Relaxed structures: I4/mcm Cr5B3(101) on P6422 TaSi2(0001)

4 cells of Cr5B3(101) on 6 of TaSi2(0001), with [1-3-1] along [11-20]; the film is strained by +1.6% and −4.1% in the plane and +0.7% along its normal. The learned potential PET-MAD placed the film on the substrate, for up to three pairs of terminations. DFT then relaxed up to 6 Å on each side of the interface, with the rest of the substrate held and the rest of the film rigid, and the same atoms of each slab alone.

The interface (60 B, 100 Cr, 72 Si and 36 Ta atoms), relaxed in r2SCAN+rVV10:
268
Lattice="-9.5344 0 0 2.3836 -12.3856 0 0 0 38.4" pbc="T T F"
Si -3.544 -11.658 7.292
Si 1.224 -11.658 7.292
Si -3.612 -8.982 7.293
Si 1.156 -8.982 7.293
Si -5.927 -7.529 7.292
Si -1.16 -7.529 7.292
Si -5.995 -4.854 7.293
Si -1.228 -4.854 7.293
Si -8.311 -3.4 7.292
Si -3.544 -3.4 7.292
Si -8.379 -0.725 7.293
Si -3.612 -0.725 7.293
Ta -5.958 -10.321 7.4
Ta -1.191 -10.321 7.4
Ta -8.341 -6.193 7.4
Ta -3.574 -6.193 7.4
Ta -5.958 -2.064 7.4
Ta -1.191 -2.064 7.4
Si -7.152 -11.078 9.496
Si -2.385 -11.078 9.496
Si -4.764 -9.568 9.496
Si 0.003 -9.568 9.496
Ta -7.152 -8.257 9.493
Ta -2.385 -8.257 9.493
Si -4.768 -6.95 9.496
Si -0.001 -6.95 9.496
Si -7.148 -5.439 9.496
Si -2.38 -5.439 9.496
Ta -4.768 -4.128 9.493
Ta -0.001 -4.128 9.493
Si -7.152 -2.821 9.496
Si -2.385 -2.821 9.496
Si -4.764 -1.311 9.496
Si 0.003 -1.311 9.496
Ta -7.152 0 9.493
Ta -2.385 0 9.493
Si -6.011 -11.72 11.664
Si -1.244 -11.72 11.664
Ta -3.576 -10.321 11.66
Ta 1.192 -10.321 11.66
Si -5.908 -8.919 11.662
Si -1.141 -8.919 11.662
Si -3.627 -7.592 11.664
Si 1.14 -7.592 11.664
Ta -5.959 -6.193 11.66
Ta -1.192 -6.193 11.66
Si -8.292 -4.791 11.662
Si -3.525 -4.791 11.662
Si -6.011 -3.463 11.664
Si -1.244 -3.463 11.664
Ta -8.343 -2.064 11.66
Ta -3.576 -2.064 11.66
Si -5.908 -0.662 11.662
Si -1.141 -0.662 11.662
Si -3.53 -11.725 13.834
Si 1.271 -11.721 13.82
Ta -1.179 -10.313 13.844
Si -3.522 -3.475 13.842
Ta -5.967 -2.077 13.82
Ta -1.178 -2.053 13.826
Si -3.64 -0.664 13.819
Ta -5.957 -10.318 13.859
Si -3.604 -8.911 13.855
Si 1.137 -8.909 13.864
Si -5.888 -7.585 13.861
Si -1.142 -7.603 13.862
Ta -8.335 -6.19 13.878
Ta -3.566 -6.193 13.872
Si -6.008 -4.79 13.853
Si -1.242 -4.793 13.854
Si -8.281 -3.474 13.86
Si -8.383 -0.649 13.856
Ta -4.744 -12.37 16.049
Si -2.337 -11.134 15.979
Si -4.767 -9.524 15.994
Ta -4.756 -4.105 16.045
Si -2.333 -2.847 15.963
Si -4.79 -1.285 15.955
Si -0.005 -1.299 16.023
Ta -2.375 -0.011 15.958
Si -7.2 -11.039 16.075
Si 0.028 -9.588 16.076
Ta -7.135 -8.26 16.053
Ta -2.372 -8.256 16.082
Si -4.763 -6.942 16.098
Si -0.027 -6.946 16.054
Si -7.11 -5.426 16.078
Si -2.374 -5.445 16.073
Ta -0.006 -4.116 16.062
Si -7.116 -2.805 16.052
Ta -3.523 -10.379 18.04
Ta -3.546 -2.069 17.988
Si -1.193 -0.604 18.135
Si -1.178 -11.804 18.187
Si -5.951 -11.592 18.152
Si 1.207 -7.614 18.169
Si -8.364 -4.791 18.175
Ta -8.388 -2.048 18.161
Ta -5.987 -6.237 18.344
Ta -1.19 -6.159 18.266
Si -3.604 -4.766 18.312
Si -5.972 -3.281 18.329
Ta 1.151 -10.272 18.366
Si -5.867 -8.948 18.378
Si -1.232 -8.906 18.414
Si -3.61 -7.639 18.478
Si -1.208 -3.462 18.518
Si -5.774 -0.698 18.847
B -8.056 -6.239 19.665
B -9.05 -0.285 19.692
B -2.772 -9.301 19.841
B -3.728 -3.28 19.846
Cr 0.109 -7.785 20.227
Cr -7.42 -4.258 20.232
Cr -1.068 -1.623 20.181
Cr -6.343 -10.553 20.311
Cr -5.196 -4.606 20.325
Cr -1.645 -11.238 20.448
Cr -4.091 -10.846 20.389
Cr -7.038 -8.187 20.387
Cr -2.18 -7.417 20.427
Cr -3.478 -1.209 20.379
Cr -2.736 -5.108 20.559
Cr -8.043 -1.972 20.623
B -6.543 -6.17 20.718
B -1.217 -9.257 20.842
B -5.375 -12.362 20.908
B -2.365 -3.064 20.863
Cr -0.419 -3.93 21.145
Cr 0.743 -10.117 21.213
Cr -4.602 -6.994 21.159
Cr -5.82 -0.792 21.292
B 0.111 -12.185 21.481
B -5.257 -9.102 21.506
B -1.004 -6.013 21.504
B -6.357 -2.917 21.539
Cr 2.264 -12.346 21.786
Cr 1.123 -6.144 21.782
Cr -3.089 -9.258 21.884
Cr -4.245 -3.038 21.869
B 1.243 -8.28 22.078
B -4.109 -5.199 22.122
B 0.045 -2.102 22.085
B -2.924 -11.367 22.153
Cr -4.947 -11.095 22.633
Cr -0.757 -8.006 22.584
Cr -6.483 -7.36 22.632
Cr -6.125 -4.92 22.567
Cr -1.959 -1.797 22.567
Cr -1.129 -10.444 22.692
Cr -2.309 -4.258 22.698
Cr -6.866 -9.769 22.82
Cr -8.038 -3.597 22.819
Cr -7.728 -1.114 22.776
Cr -2.679 -6.677 22.85
Cr -3.879 -0.475 22.852
B 0.643 -9.503 23.247
B -4.723 -6.419 23.237
B -0.542 -3.318 23.228
B -5.922 -0.204 23.298
Cr 0.81 -11.653 23.559
Cr -4.555 -8.547 23.57
Cr -0.364 -5.455 23.564
Cr -5.739 -2.354 23.594
B -6.584 -11.751 23.888
B -2.392 -8.641 23.91
B -7.756 -5.555 23.88
B -3.581 -2.447 23.91
Cr -2.994 -10.766 24.229
Cr 1.183 -7.676 24.189
Cr -4.187 -4.588 24.204
Cr -0.029 -1.495 24.196
B -1.052 -11.604 24.532
B -6.421 -8.508 24.514
B -2.24 -5.419 24.529
B -7.614 -2.332 24.533
Cr -6.036 -6.463 24.948
Cr -0.664 -9.556 24.967
Cr -1.857 -3.368 24.96
Cr -7.238 -0.271 24.987
Cr 1.706 -9.954 25.088
Cr -3.657 -6.858 25.088
Cr 0.514 -3.761 25.088
Cr -4.849 -0.665 25.088
Cr -5.457 -10.343 25.204
Cr -1.286 -7.246 25.204
Cr -6.649 -4.15 25.204
Cr -2.478 -1.054 25.204
B 0.295 -11.391 25.651
B -5.068 -8.294 25.651
B -0.897 -5.198 25.651
B -6.26 -2.102 25.651
Cr 2.236 -12.236 25.956
Cr -3.127 -9.14 25.956
Cr 1.044 -6.044 25.956
Cr -4.319 -2.947 25.956
B -3.745 -11.252 26.283
B 0.427 -8.156 26.283
B -4.937 -5.059 26.283
B -0.765 -1.963 26.283
Cr -1.585 -11.338 26.596
Cr -6.948 -8.241 26.596
Cr -2.777 -5.145 26.596
Cr -8.14 -2.049 26.596
B -6.764 -10.403 26.89
B -2.593 -7.307 26.89
B -7.956 -4.21 26.89
B -3.784 -1.114 26.89
Cr 0.735 -10.117 27.332
Cr -4.628 -7.02 27.332
Cr -0.457 -3.924 27.332
Cr -5.82 -0.827 27.332
Cr -4.989 -9.463 27.447
Cr -0.818 -6.366 27.447
Cr -6.181 -3.27 27.447
Cr -2.01 -0.173 27.447
Cr -5.378 -11.897 27.606
Cr -1.207 -8.801 27.606
Cr -6.57 -5.704 27.606
Cr -2.399 -2.608 27.606
B 2.141 -11.62 28.048
B -3.223 -8.524 28.048
B 0.949 -5.428 28.048
B -4.414 -2.331 28.048
Cr -3.063 -10.658 28.32
Cr 1.108 -7.561 28.32
Cr -4.255 -4.465 28.32
Cr -0.084 -1.368 28.32
B -0.906 -10.714 28.648
B -6.269 -7.618 28.648
B -2.097 -4.521 28.648
B -7.46 -1.425 28.648
Cr -6.887 -9.717 28.9
Cr -2.716 -6.62 28.9
Cr -8.079 -3.524 28.9
Cr -3.907 -0.428 28.9
B -4.934 -10.647 29.271
B -0.763 -7.551 29.271
B -6.126 -4.455 29.271
B -1.955 -1.358 29.271
Cr 0.782 -11.68 29.698
Cr -4.581 -8.583 29.698
Cr -0.41 -5.487 29.698
Cr -5.773 -2.391 29.698
Cr 0.221 -9.349 29.929
Cr -5.142 -6.252 29.929
Cr -0.97 -3.156 29.929
Cr -6.333 -0.059 29.929
Cr -6.383 -11.988 30.008
Cr -2.212 -8.892 30.008
Cr -7.575 -5.795 30.008
Cr -3.404 -2.699 30.008
B -3.599 -10.413 30.429
B 0.572 -7.317 30.429
B -4.791 -4.221 30.429
B -0.62 -1.124 30.429
Cr -1.703 -11.341 30.56
Cr -7.067 -8.245 30.56
Cr -2.895 -5.149 30.56
Cr -8.258 -2.052 30.56
B 1.932 -10.299 30.843
B -3.431 -7.202 30.843
B 0.74 -4.106 30.843
B -4.623 -1.009 30.843
Cr -5.588 -10.236 31.184
Cr -1.416 -7.14 31.184
Cr -6.779 -4.044 31.184
Cr -2.608 -0.947 31.184

The strained slab of I4/mcm Cr5B3(101) alone (60 B and 100 Cr atoms), relaxed in r2SCAN+rVV10:
160
Lattice="-9.5344 0 0 2.3836 -12.3856 0 0 0 25.6" pbc="T T F"
B -2.396 -9.489 7.054
B -7.76 -6.392 7.054
B -3.588 -3.296 7.054
B -8.951 -0.199 7.054
Cr -4.037 -10.594 7.656
Cr 0.135 -7.498 7.656
Cr -5.228 -4.402 7.656
Cr -1.057 -1.305 7.656
Cr -6.503 -10.578 7.76
Cr -2.332 -7.481 7.76
Cr -7.695 -4.385 7.76
Cr -3.523 -1.289 7.76
B -5.191 -12.334 7.942
Cr -1.584 -11.25 7.886
B -1.02 -9.237 7.942
Cr -6.948 -8.154 7.886
B -6.383 -6.141 7.942
Cr -2.776 -5.057 7.886
B -2.212 -3.045 7.942
Cr -8.139 -1.961 7.886
Cr 0.805 -10.118 8.526
Cr -4.558 -7.022 8.526
Cr -0.387 -3.926 8.526
Cr -5.75 -0.829 8.526
B 0.139 -12.193 8.816
B -5.224 -9.097 8.816
B -1.053 -6 8.816
B -6.416 -2.904 8.816
Cr 2.312 -12.309 9.136
Cr -3.051 -9.213 9.136
Cr 1.12 -6.116 9.136
Cr -4.243 -3.02 9.136
B -2.932 -11.372 9.409
B 1.24 -8.276 9.409
B -4.124 -5.179 9.409
B 0.048 -2.083 9.409
Cr -4.936 -11.079 9.883
Cr -0.764 -7.982 9.883
Cr -6.127 -4.886 9.883
Cr -1.956 -1.789 9.883
Cr -1.145 -10.404 9.992
Cr -6.509 -7.308 9.992
Cr -2.337 -4.212 9.992
Cr -7.7 -1.115 9.992
Cr -6.845 -9.77 10.16
Cr -2.674 -6.674 10.16
Cr -8.037 -3.578 10.16
Cr -3.866 -0.481 10.16
B 0.641 -9.49 10.558
B -4.723 -6.394 10.558
B -0.551 -3.298 10.558
B -5.914 -0.201 10.558
Cr 0.826 -11.629 10.886
Cr -4.537 -8.532 10.886
Cr -0.366 -5.436 10.886
Cr -5.729 -2.339 10.886
B -6.56 -11.725 11.218
B -2.389 -8.628 11.218
B -7.752 -5.532 11.218
B -3.581 -2.436 11.218
Cr -2.986 -10.764 11.505
Cr 1.185 -7.668 11.505
Cr -4.178 -4.572 11.505
Cr -0.007 -1.475 11.505
B -1.045 -11.578 11.833
B -6.408 -8.482 11.833
B -2.237 -5.385 11.833
B -7.6 -2.289 11.833
Cr -0.665 -9.533 12.286
Cr -6.028 -6.436 12.286
Cr -1.857 -3.34 12.286
Cr -7.22 -0.244 12.286
Cr 1.712 -9.927 12.399
Cr -3.651 -6.831 12.399
Cr 0.52 -3.734 12.399
Cr -4.843 -0.638 12.399
Cr -5.451 -10.316 12.515
Cr -1.28 -7.219 12.515
Cr -6.643 -4.123 12.515
Cr -2.472 -1.026 12.515
B 0.301 -11.364 12.962
B -5.062 -8.267 12.962
B -0.891 -5.171 12.962
B -6.254 -2.075 12.962
Cr 2.242 -12.209 13.267
Cr -3.121 -9.113 13.267
Cr 1.05 -6.017 13.267
Cr -4.313 -2.92 13.267
B -3.739 -11.225 13.594
B 0.432 -8.129 13.594
B -4.931 -5.032 13.594
B -0.759 -1.936 13.594
Cr -1.579 -11.311 13.907
Cr -6.942 -8.214 13.907
Cr -2.771 -5.118 13.907
Cr -8.134 -2.021 13.907
B -6.758 -10.376 14.201
B -2.587 -7.279 14.201
B -7.95 -4.183 14.201
B -3.779 -1.087 14.201
Cr 0.74 -10.089 14.643
Cr -4.623 -6.993 14.643
Cr -0.451 -3.897 14.643
Cr -5.814 -0.8 14.643
Cr -4.984 -9.436 14.758
Cr -0.812 -6.339 14.758
Cr -6.175 -3.243 14.758
Cr -2.004 -0.146 14.758
Cr -5.372 -11.87 14.917
Cr -1.201 -8.774 14.917
Cr -6.564 -5.677 14.917
Cr -2.393 -2.581 14.917
B 2.146 -11.593 15.359
B -3.217 -8.497 15.359
B 0.954 -5.401 15.359
B -4.409 -2.304 15.359
Cr -3.058 -10.63 15.631
Cr 1.114 -7.534 15.631
Cr -4.249 -4.438 15.631
Cr -0.078 -1.341 15.631
B -0.9 -10.687 15.959
B -6.263 -7.591 15.959
B -2.092 -4.494 15.959
B -7.455 -1.398 15.959
Cr -6.881 -9.69 16.211
Cr -2.71 -6.593 16.211
Cr -8.073 -3.497 16.211
Cr -3.902 -0.401 16.211
B -4.928 -10.62 16.582
B -0.757 -7.524 16.582
B -6.12 -4.428 16.582
B -1.949 -1.331 16.582
Cr 0.788 -11.653 17.009
Cr -4.575 -8.556 17.009
Cr -0.404 -5.46 17.009
Cr -5.767 -2.364 17.009
Cr 0.227 -9.321 17.24
Cr -5.136 -6.225 17.24
Cr -0.965 -3.129 17.24
Cr -6.328 -0.032 17.24
Cr -6.378 -11.961 17.319
Cr -2.206 -8.865 17.319
Cr -7.569 -5.768 17.319
Cr -3.398 -2.672 17.319
B -3.593 -10.386 17.74
B 0.578 -7.29 17.74
B -4.785 -4.194 17.74
B -0.614 -1.097 17.74
Cr -1.698 -11.314 17.871
Cr -7.061 -8.218 17.871
Cr -2.89 -5.121 17.871
Cr -8.253 -2.025 17.871
B 1.937 -10.271 18.154
B -3.426 -7.175 18.154
B 0.746 -4.079 18.154
B -4.618 -0.982 18.154
Cr -5.582 -10.209 18.495
Cr -1.411 -7.113 18.495
Cr -6.774 -4.017 18.495
Cr -2.602 -0.92 18.495

The strained slab of I4/mcm Cr5B3(101) alone (60 B and 100 Cr atoms), relaxed in r2SCAN+rVV10:
160
Lattice="-9.5344 0 0 2.3836 -12.3856 0 0 0 25.6" pbc="T T F"
Cr -5.856 -10.641 7.226
Cr -1.685 -7.544 7.226
Cr -7.048 -4.448 7.226
Cr -2.877 -1.351 7.226
B -3.918 -11.46 7.269
B 0.253 -8.364 7.269
B -5.11 -5.267 7.269
B -0.938 -2.171 7.269
Cr -1.231 -9.691 7.926
Cr -6.595 -6.595 7.926
Cr -2.423 -3.499 7.925
Cr -7.786 -0.402 7.925
Cr -3.627 -9.459 7.957
Cr 0.544 -6.363 7.957
Cr -4.819 -3.266 7.957
Cr -0.648 -0.17 7.957
Cr 1.162 -10.247 8.124
Cr -4.201 -7.15 8.123
Cr -0.03 -4.054 8.124
Cr -5.393 -0.958 8.124
B -2.493 -11.309 8.169
B -7.856 -8.213 8.169
B -3.685 -5.116 8.169
B -9.048 -2.02 8.169
Cr -0.605 -12.161 8.759
Cr -5.968 -9.065 8.759
Cr -1.797 -5.968 8.759
Cr -7.16 -2.872 8.76
B -6.612 -11.152 9.141
B -2.44 -8.055 9.141
B -7.803 -4.959 9.141
B -3.632 -1.862 9.141
Cr -4.429 -11.249 9.43
Cr -0.258 -8.153 9.43
Cr -5.621 -5.057 9.43
Cr -1.449 -1.96 9.43
B -0.137 -10.291 9.709
B -5.501 -7.195 9.709
B -1.329 -4.099 9.709
B -6.692 -1.002 9.709
Cr -2.152 -10.035 10.143
Cr -7.516 -6.938 10.143
Cr -3.344 -3.842 10.143
Cr -8.707 -0.745 10.143
Cr 1.642 -9.328 10.258
Cr -3.721 -6.231 10.258
Cr 0.45 -3.135 10.258
Cr -4.913 -0.038 10.258
Cr 1.289 -11.776 10.436
Cr -4.074 -8.679 10.436
Cr 0.097 -5.583 10.436
Cr -5.266 -2.487 10.436
B -0.75 -11.514 10.841
B -6.113 -8.418 10.84
B -1.942 -5.321 10.841
B -7.305 -2.225 10.841
Cr -5.928 -10.561 11.162
Cr -1.757 -7.465 11.162
Cr -7.12 -4.368 11.162
Cr -2.949 -1.272 11.162
B -3.782 -10.653 11.484
B 0.39 -7.556 11.484
B -4.973 -4.46 11.484
B -0.802 -1.363 11.484
Cr -0.208 -9.679 11.792
Cr -5.571 -6.583 11.792
Cr -1.4 -3.487 11.792
Cr -6.763 -0.39 11.792
B 1.73 -10.51 12.108
B -3.633 -7.414 12.108
B 0.538 -4.317 12.108
B -4.825 -1.221 12.108
Cr -2.058 -11.566 12.56
Cr -7.421 -8.47 12.56
Cr -3.25 -5.373 12.56
Cr -8.613 -2.277 12.56
Cr 0.318 -11.955 12.675
Cr -5.045 -8.859 12.675
Cr -0.874 -5.762 12.675
Cr -6.237 -2.666 12.675
Cr -6.845 -12.344 12.79
Cr -2.674 -9.247 12.79
Cr -8.037 -6.151 12.79
Cr -3.866 -3.054 12.79
B -6.456 -10.295 13.237
B -2.285 -7.199 13.237
B -7.648 -4.103 13.237
B -3.477 -1.006 13.237
Cr -4.517 -11.13 13.537
Cr -0.346 -8.034 13.537
Cr -5.709 -4.938 13.537
Cr -1.538 -1.841 13.537
B -0.959 -10.152 13.866
B -6.322 -7.056 13.866
B -2.15 -3.959 13.866
B -7.514 -0.863 13.866
Cr 1.198 -10.239 14.191
Cr -4.165 -7.142 14.191
Cr 0.007 -4.046 14.191
Cr -5.356 -0.949 14.191
B -3.983 -9.301 14.48
B 0.189 -6.205 14.48
B -5.174 -3.108 14.48
B -1.003 -0.012 14.48
Cr -0.659 -12.114 14.912
Cr -6.022 -9.018 14.912
Cr -1.851 -5.922 14.912
Cr -7.214 -2.825 14.912
Cr -6.376 -11.476 15.04
Cr -2.205 -8.379 15.04
Cr -7.568 -5.283 15.04
Cr -3.397 -2.186 15.04
Cr -2.584 -10.783 15.191
Cr -7.947 -7.687 15.191
Cr -3.776 -4.591 15.191
Cr -9.139 -1.494 15.191
B -4.603 -10.526 15.617
B -0.432 -7.43 15.617
B -5.795 -4.333 15.617
B -1.623 -1.237 15.617
Cr -0.284 -9.554 15.893
Cr -5.648 -6.458 15.893
Cr -1.476 -3.361 15.893
Cr -6.839 -0.265 15.893
B -7.669 -9.617 16.245
B -3.497 -6.521 16.245
B -8.86 -3.424 16.245
B -4.689 -0.328 16.245
Cr 1.266 -11.737 16.521
Cr -4.097 -8.64 16.521
Cr 0.074 -5.544 16.521
Cr -5.289 -2.447 16.521
B -2.189 -9.526 16.976
B -7.552 -6.43 16.976
B -3.381 -3.334 16.976
B -8.744 -0.237 16.976
Cr -5.919 -10.566 17.216
Cr -1.748 -7.47 17.216
Cr -7.111 -4.374 17.216
Cr -2.94 -1.277 17.216
Cr -1.182 -11.33 17.458
Cr -3.629 -10.944 17.545
Cr -6.545 -8.233 17.458
Cr 0.542 -7.847 17.545
Cr -2.374 -5.137 17.458
Cr -4.821 -4.751 17.545
Cr -7.737 -2.04 17.458
Cr -0.65 -1.655 17.545
B -0.819 -9.334 17.983
B -6.182 -6.238 17.983
B -2.011 -3.142 17.983
B -7.374 -0.045 17.983
Cr 1.038 -10.256 18.151
Cr -4.325 -7.159 18.151
Cr -0.154 -4.063 18.151
Cr -5.517 -0.967 18.151
B 0.436 -12.292 18.346
B -4.927 -9.196 18.346
B -0.755 -6.099 18.346
B -6.119 -3.003 18.346

The interface (60 B, 100 Cr, 72 Si and 36 Ta atoms), relaxed in r2SCAN+rVV10:
268
Lattice="-9.5344 0 0 2.3836 -12.3856 0 0 0 38.4" pbc="T T F"
Si -3.544 -11.658 7.411
Si 1.224 -11.658 7.411
Si -3.612 -8.982 7.412
Si 1.156 -8.982 7.412
Si -5.927 -7.529 7.411
Si -1.16 -7.529 7.411
Si -5.995 -4.854 7.412
Si -1.228 -4.854 7.412
Si -8.311 -3.4 7.411
Si -3.544 -3.4 7.411
Si -8.379 -0.725 7.412
Si -3.612 -0.725 7.412
Ta -5.958 -10.321 7.519
Ta -1.191 -10.321 7.519
Ta -8.341 -6.193 7.519
Ta -3.574 -6.193 7.519
Ta -5.958 -2.064 7.519
Ta -1.191 -2.064 7.519
Si -7.152 -11.078 9.615
Si -2.385 -11.078 9.615
Si -4.764 -9.568 9.615
Si 0.003 -9.568 9.615
Ta -7.152 -8.257 9.612
Ta -2.385 -8.257 9.612
Si -4.768 -6.95 9.615
Si -0.001 -6.95 9.615
Si -7.148 -5.439 9.615
Si -2.38 -5.439 9.615
Ta -4.768 -4.128 9.612
Ta -0.001 -4.128 9.612
Si -7.152 -2.821 9.615
Si -2.385 -2.821 9.615
Si -4.764 -1.311 9.615
Si 0.003 -1.311 9.615
Ta -7.152 0 9.612
Ta -2.385 0 9.612
Si -6.011 -11.72 11.782
Si -1.244 -11.72 11.782
Ta -3.576 -10.321 11.778
Ta 1.192 -10.321 11.778
Si -5.908 -8.919 11.78
Si -1.141 -8.919 11.78
Si -3.627 -7.592 11.782
Si 1.14 -7.592 11.782
Ta -5.959 -6.193 11.778
Ta -1.192 -6.193 11.778
Si -8.292 -4.791 11.78
Si -3.525 -4.791 11.78
Si -6.011 -3.463 11.782
Si -1.244 -3.463 11.782
Ta -8.343 -2.064 11.778
Ta -3.576 -2.064 11.778
Si -5.908 -0.662 11.78
Si -1.141 -0.662 11.78
Si -3.495 -11.729 13.951
Si 1.27 -11.731 13.973
Ta -5.945 -10.326 13.962
Ta -1.173 -10.322 13.97
Si -3.634 -8.928 13.974
Si 1.161 -8.907 13.97
Si -5.911 -7.605 13.964
Si -1.116 -7.6 13.974
Ta -3.569 -6.199 13.973
Ta 1.188 -6.203 13.985
Si -6.02 -4.789 13.957
Si -1.252 -4.803 13.975
Si -8.274 -3.473 13.967
Si -3.518 -3.486 13.954
Ta -5.952 -2.073 13.964
Ta -1.173 -2.067 13.97
Si -8.391 -0.664 13.97
Si -3.608 -0.655 13.956
Si -2.357 -11.109 16.131
Si 0.067 -9.575 16.125
Ta -2.376 -8.269 16.137
Si -4.777 -6.978 16.131
Si -7.165 -5.404 16.13
Ta -4.767 -4.153 16.143
Ta 0.004 -4.112 16.144
Si -2.378 -2.843 16.102
Si -4.74 -1.291 16.095
Ta -7.11 -0.015 16.128
Si -7.103 -11.066 16.157
Si -4.783 -9.576 16.171
Ta -7.137 -8.257 16.174
Si -0.025 -6.962 16.211
Si -2.384 -5.471 16.198
Si -7.149 -2.843 16.171
Si 0.026 -1.326 16.189
Ta -2.351 -0.026 16.171
Ta -5.976 -6.191 18.25
Ta -3.584 -2.095 18.212
Si -5.919 -11.813 18.312
Ta -3.47 -10.25 18.283
Si -1.155 -9.087 18.274
Si -3.708 -7.612 18.326
Si -8.5 -5.045 18.334
Si -1.295 -3.476 18.28
Si -5.912 -0.763 18.327
Si -1.116 -11.573 18.413
Ta 1.28 -10.298 18.365
Si -3.535 -4.76 18.442
Si -5.885 -3.364 18.427
Ta -8.295 -2.095 18.386
Si -1.048 -0.578 18.442
Si 1.346 -7.572 18.468
Ta -1.237 -6.226 18.452
Si -5.767 -8.964 19.149
B -7.29 -4.354 19.727
B -2.219 -8.05 19.829
B -6.558 -10.908 19.965
Cr -0.104 -8.225 20.131
Cr -1.257 -2.089 20.133
B -0.056 -10.407 20.241
B -1.146 -4.219 20.19
B -3.273 -1.662 20.235
B -6.571 -1.038 20.247
Cr -4.402 -11.261 20.293
B -5.293 -7.12 20.258
Cr -5.265 -4.891 20.347
Cr -4.658 -0.08 20.313
Cr -3.395 -6.322 20.358
Cr -7.316 -6.728 20.729
Cr -7.744 -9.285 20.818
Cr -8.904 -3.132 20.841
Cr -8.541 -0.595 20.805
Cr -2.027 -9.946 20.877
Cr -3.166 -3.701 20.927
Cr -3.943 -8.649 21.029
Cr 0.311 -5.528 21.003
Cr 1.399 -11.736 21.067
Cr -5.077 -2.377 21.133
B -1.803 -5.326 21.322
B -0.676 -11.516 21.409
B -5.987 -8.315 21.372
B -7.151 -2.158 21.396
Cr -5.824 -10.45 21.849
Cr -1.609 -7.418 21.773
Cr -6.973 -4.275 21.82
Cr -2.765 -1.16 21.972
B 0.57 -7.495 22.059
B -0.627 -1.338 22.069
B -3.677 -10.528 22.183
B -4.843 -4.264 22.263
Cr -0.074 -9.645 22.384
Cr -5.391 -6.466 22.36
Cr -1.247 -3.472 22.379
Cr -6.613 -0.305 22.39
B -3.494 -7.309 22.642
B 1.844 -10.425 22.716
B 0.684 -4.254 22.707
B -4.686 -1.107 22.72
Cr -1.954 -11.492 23.114
Cr -7.27 -8.377 23.137
Cr -3.107 -5.309 23.105
Cr -8.457 -2.208 23.137
Cr -0.728 -5.708 23.235
Cr 0.424 -11.827 23.329
Cr -4.906 -8.758 23.267
Cr -6.1 -2.561 23.295
Cr -6.72 -12.256 23.402
Cr -2.548 -9.145 23.39
Cr -7.896 -6.073 23.399
Cr -3.712 -2.954 23.447
B -2.161 -7.114 23.827
B -6.336 -10.199 23.871
B -7.516 -4.023 23.863
B -3.37 -0.898 23.908
Cr -0.206 -7.969 24.142
Cr -4.39 -11.062 24.172
Cr -5.576 -4.872 24.185
Cr -1.376 -1.784 24.166
B -0.833 -10.092 24.449
B -6.168 -6.989 24.439
B -2.005 -3.91 24.448
B -7.376 -0.794 24.446
Cr 1.328 -10.154 24.799
Cr -4.022 -7.079 24.779
Cr 0.137 -3.985 24.783
Cr -5.232 -0.889 24.808
B 1.519 -12.32 25.109
B -3.845 -9.224 25.109
B 0.327 -6.127 25.109
B -5.036 -3.031 25.109
Cr -0.513 -12.046 25.548
Cr -5.876 -8.95 25.548
Cr -1.705 -5.853 25.548
Cr -7.068 -2.757 25.548
Cr -6.248 -11.388 25.671
Cr -2.076 -8.292 25.671
Cr -7.439 -5.196 25.671
Cr -3.268 -2.099 25.671
Cr -2.445 -10.729 25.793
Cr -7.808 -7.633 25.793
Cr -3.637 -4.537 25.793
Cr -9 -1.44 25.793
B -4.477 -10.457 26.235
B -0.305 -7.361 26.235
B -5.669 -4.264 26.235
B -1.497 -1.168 26.235
Cr -0.139 -9.498 26.528
Cr -5.502 -6.402 26.528
Cr -1.331 -3.306 26.528
Cr -6.694 -0.209 26.528
B -7.518 -9.588 26.854
B -3.347 -6.492 26.854
B -8.71 -3.396 26.854
B -4.539 -0.299 26.854
Cr 1.41 -11.712 27.174
Cr -3.954 -8.615 27.174
Cr 0.218 -5.519 27.174
Cr -5.145 -2.423 27.174
B -2.018 -9.462 27.489
B -7.381 -6.365 27.489
B -3.21 -3.269 27.489
B -8.573 -0.173 27.489
Cr -5.801 -10.503 27.904
Cr -1.629 -7.407 27.904
Cr -6.992 -4.311 27.904
Cr -2.821 -1.214 27.904
Cr -3.42 -10.897 28.073
Cr 0.752 -7.801 28.073
Cr -4.611 -4.704 28.073
Cr -0.44 -1.608 28.073
Cr -1.076 -11.277 28.172
Cr -6.439 -8.18 28.172
Cr -2.268 -5.084 28.172
Cr -7.631 -1.988 28.172
B -4.848 -12.336 28.6
B -0.676 -9.24 28.6
B -6.04 -6.143 28.6
B -1.868 -3.047 28.6
Cr 1.272 -10.051 28.884
Cr -4.091 -6.955 28.884
Cr 0.08 -3.858 28.884
Cr -5.283 -0.762 28.884
B 0.654 -12.202 29.195
B -4.709 -9.106 29.195
B -0.538 -6.009 29.195
B -5.901 -2.913 29.195
Cr -6.733 -12.228 29.563
Cr -2.562 -9.132 29.563
Cr -7.925 -6.036 29.563
Cr -3.754 -2.939 29.563
B -2.361 -11.269 30.045
B -7.724 -8.173 30.045
B -3.553 -5.077 30.045
B -8.916 -1.98 30.045
Cr -4.418 -11.092 30.207
Cr -0.247 -7.996 30.207
Cr -5.61 -4.9 30.207
Cr -1.439 -1.803 30.207
Cr -0.465 -10.498 30.378
Cr -6.374 -9.8 30.379
Cr -5.828 -7.402 30.378
Cr -2.203 -6.703 30.379
Cr -1.656 -4.305 30.378
Cr -7.566 -3.607 30.379
Cr -7.019 -1.209 30.378
Cr -3.395 -0.51 30.379
B 1.186 -9.441 31.002
B -4.177 -6.344 31.002
B -0.005 -3.248 31.002
B -5.369 -0.151 31.002
Cr 1.391 -11.549 31.092
Cr -3.972 -8.453 31.092
Cr 0.2 -5.356 31.092
Cr -5.163 -2.26 31.092
